Relaxed crystal structures

Ag2BeSiO4 (Pca21), relaxed in r2SCAN:
{"group": "Pca2_1", "cell": {"a": 10.041, "b": 4.912, "c": 14.408}, "sites": [["Ag", "4a", 0.0056, 0.0174, 0], ["Ag", "4a", 0.0073, 0.5003, 0.3813], ["Ag", "4a", 0.2433, 0.0108, 0.6297], ["Ag", "4a", 0.2401, 0.5018, 0.7493], ["Be", "4a", 0.0053, 0.0327, 0.2505], ["Be", "4a", 0.2393, 0.4909, 0.5057], ["Si", "4a", 0.0095, 0.5334, 0.1312], ["Si", "4a", 0.2435, -0.0077, 0.8766], ["O", "4a", 0.0078, 0.7884, 0.6554], ["O", "4a", 0.0079, 0.2879, 0.7258], ["O", "4a", 0.1046, 0.3717, 0.5564], ["O", "4a", 0.1145, 0.8709, 0.821], ["O", "4a", 0.1496, 0.1018, 0.2996], ["O", "4a", 0.1578, 0.5905, 0.0876], ["O", "4a", 0.1959, 0.2441, 0.9434], ["O", "4a", 0.1938, 0.7468, 0.4393]]}

K2CuSiO4 (Pca21), relaxed in r2SCAN:
{"group": "Pca2_1", "cell": {"a": 10.675, "b": 5.244, "c": 16.129}, "sites": [["K", "4a", 0.0158, -0.0004, 0], ["K", "4a", 0.025, 0.4987, 0.3763], ["K", "4a", 0.2262, 0.0894, 0.6272], ["K", "4a", 0.2326, 0.5893, 0.757], ["Cu", "4a", 0.0174, -0.0073, 0.2498], ["Cu", "4a", 0.2468, 0.5816, 0.5028], ["Si", "4a", 0.0168, 0.4873, 0.1268], ["Si", "4a", 0.2316, 0.0735, 0.8733], ["O", "4a", -0.0083, 0.8181, 0.6482], ["O", "4a", 0.0249, 0.348, 0.7092], ["O", "4a", 0.072, 0.4601, 0.5467], ["O", "4a", 0.0963, 0.9565, 0.8435], ["O", "4a", 0.1776, 0.115, 0.2926], ["O", "4a", 0.1633, 0.561, 0.1041], ["O", "4a", 0.2026, 0.3474, 0.9169], ["O", "4a", 0.2032, 0.8763, 0.4395]]}

K4LiFeSi2O8 (Pca21), relaxed in r2SCAN:
{"group": "Pca2_1", "cell": {"a": 10.839, "b": 5.401, "c": 15.559}, "sites": [["K", "4a", 0.0127, 0.0157, 0], ["K", "4a", 0.0198, 0.501, 0.3893], ["K", "4a", 0.2381, 0.0571, 0.6076], ["K", "4a", 0.2355, 0.5448, 0.7558], ["Fe", "4a", 0.0114, 0.0088, 0.2499], ["Li", "4a", 0.2388, 0.5317, 0.5026], ["Si", "4a", 0.0136, 0.5168, 0.1276], ["Si", "4a", 0.2366, 0.0314, 0.8737], ["O", "4a", 0.0133, 0.7785, 0.6565], ["O", "4a", 0.0153, 0.3208, 0.7176], ["O", "4a", 0.0815, 0.4101, 0.5529], ["O", "4a", 0.1028, 0.9135, 0.8363], ["O", "4a", 0.1747, 0.062, 0.2862], ["O", "4a", 0.1555, 0.5563, 0.1021], ["O", "4a", 0.2066, 0.2966, 0.9147], ["O", "4a", 0.2025, 0.8365, 0.4389]]}

CoAl3Si2O10 (Pca21), relaxed in r2SCAN:
{"group": "Pca2_1", "cell": {"a": 14.924, "b": 5.809, "c": 7.603}, "sites": [["Co", "4a", 0.1249, 0.7519, 0], ["Al", "4a", 0.1251, 0.2518, 0.0001], ["Al", "4a", 0.1945, 0.0023, 0.3412], ["Al", "4a", 0.0556, 0.5005, 0.6587], ["Si", "4a", 0.2028, 0.503, 0.3384], ["Si", "4a", 0.0472, 0.002, 0.6616], ["O", "4a", 0.3077, 0.5, 0.4032], ["O", "4a", 0.9423, -0.0048, 0.5969], ["O", "4a", 0.3024, 0.0077, 0.4304], ["O", "4a", 0.9476, 0.5054, 0.5696], ["O", "4a", 0.3611, 0.5041, 0.0038], ["O", "4a", 0.8889, -0.002, 0.996], ["O", "4a", 0.1892, 0.2683, 0.2218], ["O", "4a", 0.1892, 0.7376, 0.2196], ["O", "4a", 0.0608, 0.2358, 0.7786], ["O", "4a", 0.061, 0.7666, 0.78]]}

NiAl3Si2O10 (Pca21), relaxed in r2SCAN:
{"group": "Pca2_1", "cell": {"a": 15.002, "b": 5.779, "c": 7.763}, "sites": [["Ni", "4a", 0.1252, 0.7471, 0], ["Al", "4a", 0.1248, 0.2469, 0.0012], ["Al", "4a", 0.195, -0.0047, 0.3461], ["Al", "4a", 0.055, 0.4942, 0.6552], ["Si", "4a", 0.2021, 0.4954, 0.3423], ["Si", "4a", 0.0479, -0.0023, 0.6591], ["O", "4a", 0.3061, 0.4871, 0.4086], ["O", "4a", 0.9439, -0.004, 0.5925], ["O", "4a", 0.3036, 0, 0.434], ["O", "4a", 0.9464, 0.5026, 0.5672], ["O", "4a", 0.3628, 0.4947, 0.0027], ["O", "4a", 0.8869, -0.001, 0.9991], ["O", "4a", 0.1881, 0.2603, 0.2253], ["O", "4a", 0.1911, 0.7321, 0.2299], ["O", "4a", 0.0611, 0.2316, 0.7773], ["O", "4a", 0.059, 0.7596, 0.7705]]}

CuAl3Si2O10 (Pca21), relaxed in r2SCAN:
{"group": "Pca2_1", "cell": {"a": 15.044, "b": 5.841, "c": 7.684}, "sites": [["Cu", "4a", 0.1254, 0.751, 0], ["Al", "4a", 0.1245, 0.2511, -0.0003], ["Al", "4a", 0.1942, 0.0035, 0.3427], ["Al", "4a", 0.056, 0.4992, 0.657], ["Si", "4a", 0.2023, 0.4997, 0.3405], ["Si", "4a", 0.0479, 0.0008, 0.6592], ["O", "4a", 0.3066, 0.4904, 0.4032], ["O", "4a", 0.9438, 0.9898, 0.5958], ["O", "4a", 0.3013, 0.0145, 0.4316], ["O", "4a", 0.9492, 0.5109, 0.5673], ["O", "4a", 0.3607, 0.5013, 0.0049], ["O", "4a", 0.8887, -0.0026, 0.9955], ["O", "4a", 0.1868, 0.2681, 0.2231], ["O", "4a", 0.1903, 0.7367, 0.2267], ["O", "4a", 0.0609, 0.2342, 0.7754], ["O", "4a", 0.0616, 0.7656, 0.7746]]}

CuAl3Si2O10 (Pca21), no spin, relaxed in r2SCAN:
{"group": "Pca2_1", "cell": {"a": 15.058, "b": 5.751, "c": 7.958}, "sites": [["Cu", "4a", 0.1257, 0.7481, 0], ["Al", "4a", 0.1244, 0.2481, 0.0043], ["Al", "4a", 0.1949, -0.0016, 0.353], ["Al", "4a", 0.055, 0.4922, 0.6528], ["Si", "4a", 0.2021, 0.4976, 0.3492], ["Si", "4a", 0.0476, -0.0002, 0.657], ["O", "4a", 0.3066, 0.4863, 0.4147], ["O", "4a", 0.9435, -0.0004, 0.5889], ["O", "4a", 0.3037, 0.0044, 0.4392], ["O", "4a", 0.9465, 0.5, 0.565], ["O", "4a", 0.3614, 0.4923, 0.0076], ["O", "4a", 0.8871, -0.0063, 1.0018], ["O", "4a", 0.1871, 0.2629, 0.2322], ["O", "4a", 0.1932, 0.7352, 0.2442], ["O", "4a", 0.0606, 0.2317, 0.7761], ["O", "4a", 0.0538, 0.7587, 0.7607]]}

CuGaAl2Si2O10 (Pca21), relaxed in r2SCAN:
{"group": "Pca2_1", "cell": {"a": 15.154, "b": 5.887, "c": 7.767}, "sites": [["Cu", "4a", 0.1249, 0.7517, 0], ["Ga", "4a", 0.1251, 0.2517, -0.0005], ["Al", "4a", 0.1931, 0.002, 0.3438], ["Al", "4a", 0.0569, 0.5019, 0.6559], ["Si", "4a", 0.2018, 0.503, 0.3422], ["Si", "4a", 0.0482, 0.0024, 0.6574], ["O", "4a", 0.3058, 0.5018, 0.4018], ["O", "4a", 0.9443, 0.9972, 0.5977], ["O", "4a", 0.2996, 0.006, 0.4329], ["O", "4a", 0.9504, 0.5042, 0.5666], ["O", "4a", 0.3604, 0.5044, 0.0056], ["O", "4a", 0.8894, -0.0012, 0.9944], ["O", "4a", 0.1884, 0.2686, 0.2305], ["O", "4a", 0.1882, 0.7367, 0.2279], ["O", "4a", 0.0616, 0.2362, 0.7693], ["O", "4a", 0.0615, 0.7682, 0.772]]}

NiAl3Si2O10 (Pnn2), relaxed in r2SCAN:
{"group": "Pnn2", "cell": {"a": 7.838, "b": 7.93, "c": 5.567}, "sites": [["Ni", "2a", 0, 0, 0.242], ["Al", "2a", 0, 0, 0.7535], ["Al", "4c", 0.3723, 0.1377, 0.5031], ["Si", "4c", 0.2482, 0.2525, -0.001], ["O", "4c", 0.4212, 0.3653, 0.4945], ["O", "4c", 0.4273, 0.3606, 0.0006], ["O", "4c", 0.1033, 0.3989, 0.0067], ["O", "4c", 0.2431, 0.1364, 0.2376], ["O", "4c", 0.2297, 0.1365, 0.7586]]}

NiAl3Si2O10 (P-1), relaxed in r2SCAN:
{"group": "P-1", "cell": {"a": 7.188, "b": 7.803, "c": 5.619, "alpha": 89.91, "beta": 101.72, "gamma": 105.79}, "sites": [["Al", "2i", 0.3261, 0.7075, 0.4587], ["Al", "2i", 0.3001, 0.7017, 0.9479], ["Al", "2i", 0.1018, 0.3858, 0.6349], ["Ni", "2i", 0.1116, 0.9165, 0.1615], ["Si", "2i", 0.2981, 0.0666, 0.7042], ["Si", "2i", 0.2931, 0.3341, 0.1888], ["O", "2i", 0.1085, 0.1511, 0.1359], ["O", "2i", 0.1205, 0.6854, 0.1785], ["O", "2i", 0.2736, 0.4559, 0.954], ["O", "2i", 0.29, 0.9362, 0.9302], ["O", "2i", 0.1147, 0.1563, 0.6581], ["O", "2i", 0.1223, 0.6308, 0.6367], ["O", "2i", 0.2824, 0.4497, 0.4244], ["O", "2i", 0.2986, 0.945, 0.4693], ["O", "2i", 0.5007, 0.2768, 0.244], ["O", "2i", 0.5037, 0.2326, 0.7554]]}
